Relaxed structures: Ag(001) on TiO2-ended BaTiO3(001) (cubic perovskite structure)

The metal film is strained to fit the substrate, and the learned potential PET-MAD placed it. DFT then relaxed the substrate's upper half and the film's two nearest planes, with the rest of the film rigid.

The interface (40 Ag, 15 Ba, 45 O and 15 Ti atoms), relaxed in r2SCAN+rVV10:
115
Lattice="3.9824 7.9648 0 -7.9648 3.9824 0 0 0 29.8254" pbc="T T F"
O -1.995 1.987 5.5
Ba -7.959 3.989 5.522
Ba -3.976 3.989 5.522
Ba 0.006 3.989 5.522
O -5.977 5.97 5.5
O -1.995 5.97 5.5
O 1.987 5.97 5.5
Ba -3.976 7.972 5.522
Ba 0.006 7.972 5.522
O -1.995 9.952 5.5
Ti -1.978 2.006 7.386
O -0.008 1.987 7.413
O -5.978 3.974 7.413
O -1.995 3.974 7.413
O 1.987 3.974 7.413
Ti -5.96 5.988 7.386
O -3.99 5.969 7.413
Ti -1.978 5.988 7.386
O -0.008 5.969 7.413
Ti 2.004 5.988 7.386
O -1.995 7.957 7.413
O 1.987 7.957 7.413
O -3.99 9.952 7.413
Ti -1.978 9.971 7.386
O -0.008 9.952 7.413
Ba 0 0 9.457
O -1.991 1.991 9.457
Ba -3.982 3.982 9.457
Ba 0 3.982 9.457
O -5.974 5.974 9.457
O -1.991 5.974 9.457
O 1.991 5.974 9.457
Ba -3.982 7.965 9.457
Ba 0 7.965 9.457
O -1.991 9.956 9.457
Ti -1.976 1.942 11.38
Ti -5.957 5.931 11.377
Ti -1.972 5.928 11.383
Ti 2.006 5.929 11.383
O -0.01 5.996 11.449
Ti -1.976 9.91 11.38
O -3.986 2.012 11.453
O -0.007 2.015 11.453
O -5.976 4.029 11.453
O -1.992 4.027 11.461
O 1.991 4.025 11.458
O -3.993 5.997 11.456
O -1.99 8.012 11.452
O 1.99 8.008 11.451
O -3.989 9.979 11.458
O -1.995 1.998 13.489
Ba -7.943 3.981 13.488
Ba -3.966 3.977 13.476
Ba 0.019 3.969 13.498
O -5.992 5.997 13.506
O -1.994 6.026 13.482
O 1.958 6.013 13.475
Ba -3.963 7.961 13.495
Ba 0.009 7.953 13.492
O -1.987 9.99 13.484
Ti -1.935 5.888 15.348
Ti 2.076 5.92 15.338
Ti -1.911 9.92 15.349
Ti -1.935 1.929 15.351
O -2.045 4.063 15.426
Ti -5.88 5.921 15.368
O -4.056 10.034 15.435
O -4.03 2.062 15.498
O -0.087 2.066 15.531
O -6.019 4.061 15.515
O 1.976 4.075 15.481
O -4.037 6.019 15.476
O -0.08 6.016 15.529
O 1.939 8.038 15.531
O -2.042 8.082 15.523
Ag 0.298 8.117 17.835
Ag -0.458 2.507 17.898
Ag -3.298 2.931 17.876
Ag -6.096 3.377 17.931
Ag -0.13 5.342 17.873
Ag 3.053 7.652 17.859
Ag -2.499 8.47 17.898
Ag -2.969 5.708 18.045
Ag -5.303 8.826 17.993
Ag -5.689 6.11 18.212
Ag -2.124 1.333 19.974
Ag -1.702 4.096 19.993
Ag 1.49 6.525 19.999
Ag -1.275 6.894 20.011
Ag -0.917 9.667 19.981
Ag -3.687 10.093 19.989
Ag 1.043 3.756 20.087
Ag -4.494 4.46 20.111
Ag -7.338 4.895 20.076
Ag -4.06 7.325 20.122
Ag -0.511 2.52 22.186
Ag -3.299 2.918 22.186
Ag -6.087 3.316 22.186
Ag -0.113 5.308 22.186
Ag -2.901 5.706 22.186
Ag -5.688 6.104 22.186
Ag 3.073 7.697 22.186
Ag 0.285 8.095 22.186
Ag -2.502 8.493 22.186
Ag -5.29 8.892 22.186
Ag -2.104 1.325 24.224
Ag 1.082 3.715 24.224
Ag -1.706 4.113 24.224
Ag -4.494 4.511 24.224
Ag -7.281 4.909 24.224
Ag 1.48 6.502 24.224
Ag -1.308 6.901 24.224
Ag -4.095 7.299 24.224
Ag -0.91 9.688 24.224
Ag -3.697 10.086 24.224

The substrate's slab alone (15 Ba, 45 O and 15 Ti atoms), relaxed in r2SCAN+rVV10:
75
Lattice="3.9824 7.9648 0 -7.9648 3.9824 0 0 0 29.8254" pbc="T T F"
O -1.995 1.987 5.5
Ba -7.959 3.989 5.522
Ba -3.976 3.989 5.522
Ba 0.006 3.989 5.522
O -5.977 5.97 5.5
O -1.995 5.97 5.5
O 1.987 5.97 5.5
Ba -3.976 7.972 5.522
Ba 0.006 7.972 5.522
O -1.995 9.952 5.5
Ti -1.978 2.006 7.387
O -0.008 1.987 7.413
O -5.978 3.974 7.413
O -1.995 3.974 7.413
O 1.987 3.974 7.413
Ti -5.96 5.988 7.387
O -3.99 5.969 7.413
Ti -1.978 5.988 7.387
O -0.008 5.969 7.413
Ti 2.004 5.988 7.387
O -1.995 7.957 7.413
O 1.987 7.957 7.413
O -3.99 9.952 7.413
Ti -1.978 9.971 7.387
O -0.008 9.952 7.413
Ba 0 0 9.457
O -1.991 1.991 9.457
Ba -3.982 3.982 9.457
Ba 0 3.982 9.457
O -5.974 5.974 9.457
O -1.991 5.974 9.457
O 1.991 5.974 9.457
Ba -3.982 7.965 9.457
Ba 0 7.965 9.457
O -1.991 9.956 9.457
Ti -1.924 1.996 11.405
O -0.053 1.989 11.431
O -6.002 3.979 11.428
O -2.019 3.976 11.427
O 1.964 3.976 11.428
Ti -5.908 5.978 11.403
O -4.034 5.97 11.431
Ti -1.926 5.976 11.409
O -0.049 5.971 11.432
Ti 2.058 5.977 11.411
O -2.019 7.959 11.428
O 1.963 7.961 11.428
O -4.033 9.954 11.431
Ti -1.924 9.959 11.408
O -0.052 9.954 11.431
O -2.017 2.001 13.445
O -6 5.982 13.448
O -2.018 5.98 13.439
O 1.97 5.981 13.437
O -2.016 9.965 13.441
Ba -3.97 3.971 13.518
Ba 0.015 3.971 13.519
Ba -3.969 7.954 13.517
Ba 0.014 7.954 13.517
Ba -3.968 11.938 13.519
Ti -1.921 1.915 15.317
Ti -5.9 5.897 15.318
Ti -1.919 5.897 15.315
Ti 2.064 5.899 15.315
Ti -1.919 9.877 15.316
O -4.087 2.047 15.439
O -0.11 2.046 15.443
O -6.038 4.076 15.442
O -2.056 4.08 15.445
O 1.925 4.076 15.442
O -4.086 6.031 15.441
O -0.104 6.03 15.433
O -2.054 8.057 15.437
O 1.927 8.052 15.436
O -4.085 10.01 15.44

The substrate's slab alone (15 Ba, 45 O and 15 Ti atoms), relaxed in r2SCAN+rVV10:
75
Lattice="3.9824 7.9648 0 -7.9648 3.9824 0 0 0 29.8254" pbc="T T F"
O -1.995 1.987 5.5
Ba -7.959 3.989 5.522
Ba -3.976 3.989 5.522
Ba 0.006 3.989 5.522
O -5.977 5.97 5.5
O -1.995 5.97 5.5
O 1.987 5.97 5.5
Ba -3.976 7.972 5.522
Ba 0.006 7.972 5.522
O -1.995 9.952 5.5
Ti -1.978 2.006 7.387
O -0.008 1.987 7.413
O -5.978 3.974 7.413
O -1.995 3.974 7.413
O 1.987 3.974 7.413
Ti -5.96 5.988 7.387
O -3.99 5.969 7.413
Ti -1.978 5.988 7.387
O -0.008 5.969 7.413
Ti 2.004 5.988 7.387
O -1.995 7.957 7.413
O 1.987 7.957 7.413
O -3.99 9.952 7.413
Ti -1.978 9.971 7.387
O -0.008 9.952 7.413
Ba 0 0 9.457
O -1.991 1.991 9.457
Ba -3.982 3.982 9.457
Ba 0 3.982 9.457
O -5.974 5.974 9.457
O -1.991 5.974 9.457
O 1.991 5.974 9.457
Ba -3.982 7.965 9.457
Ba 0 7.965 9.457
O -1.991 9.956 9.457
Ti -1.984 1.983 11.404
O -0.005 1.992 11.428
O -5.975 3.987 11.428
O -1.993 3.987 11.428
O 1.989 3.987 11.428
Ti -5.966 5.966 11.404
O -3.988 5.975 11.428
Ti -1.984 5.966 11.404
O -0.005 5.975 11.428
Ti 1.998 5.966 11.404
O -1.993 7.97 11.428
O 1.989 7.97 11.428
Ti -1.984 9.948 11.404
O -3.988 9.957 11.428
O -0.005 9.957 11.428
O -2.004 2.003 13.434
O -5.986 5.985 13.434
O -2.004 5.985 13.434
O 1.979 5.985 13.434
O -2.004 9.968 13.434
Ba -3.972 3.971 13.506
Ba 0.011 3.971 13.505
Ba -3.972 7.953 13.505
Ba 0.011 7.953 13.505
Ba -3.972 11.936 13.505
Ti -1.914 1.913 15.31
Ti -5.896 5.895 15.31
Ti -1.914 5.895 15.31
Ti 2.068 5.895 15.31
Ti -1.914 9.878 15.31
O -4.082 2.05 15.435
O -0.1 2.05 15.435
O -6.034 4.081 15.435
O -2.051 4.081 15.435
O 1.931 4.081 15.435
O -4.082 6.033 15.435
O -0.1 6.033 15.435
O -2.051 8.064 15.435
O 1.931 8.064 15.435
O -4.082 10.015 15.435

The strained film alone (40 Ag atoms), relaxed in r2SCAN+rVV10:
40
Lattice="3.9824 7.9648 0 -7.9648 3.9824 0 0 0 29.8254" pbc="T T F"
Ag -0.486 2.529 17.512
Ag -3.274 2.927 17.512
Ag -6.062 3.326 17.512
Ag -0.088 5.317 17.512
Ag -2.876 5.715 17.512
Ag -5.663 6.113 17.512
Ag 3.098 7.706 17.512
Ag 0.31 8.104 17.512
Ag -2.478 8.503 17.512
Ag -5.265 8.901 17.512
Ag -2.079 1.334 19.613
Ag 1.107 3.723 19.613
Ag -1.68 4.121 19.613
Ag -4.468 4.519 19.613
Ag -7.256 4.918 19.613
Ag 1.506 6.511 19.613
Ag -1.282 6.909 19.613
Ag -4.07 7.307 19.613
Ag -0.884 9.697 19.613
Ag -3.671 10.095 19.613
Ag -0.485 2.529 21.764
Ag -3.272 2.927 21.764
Ag -6.06 3.325 21.764
Ag -0.086 5.316 21.764
Ag -2.874 5.715 21.764
Ag -5.662 6.113 21.764
Ag 3.1 7.706 21.764
Ag 0.312 8.104 21.764
Ag -2.476 8.502 21.764
Ag -5.263 8.901 21.764
Ag -2.077 1.334 23.802
Ag 1.109 3.723 23.802
Ag -1.679 4.122 23.802
Ag -4.467 4.52 23.802
Ag -7.255 4.918 23.802
Ag 1.507 6.511 23.802
Ag -1.281 6.909 23.802
Ag -4.069 7.308 23.802
Ag -0.883 9.697 23.802
Ag -3.67 10.095 23.802
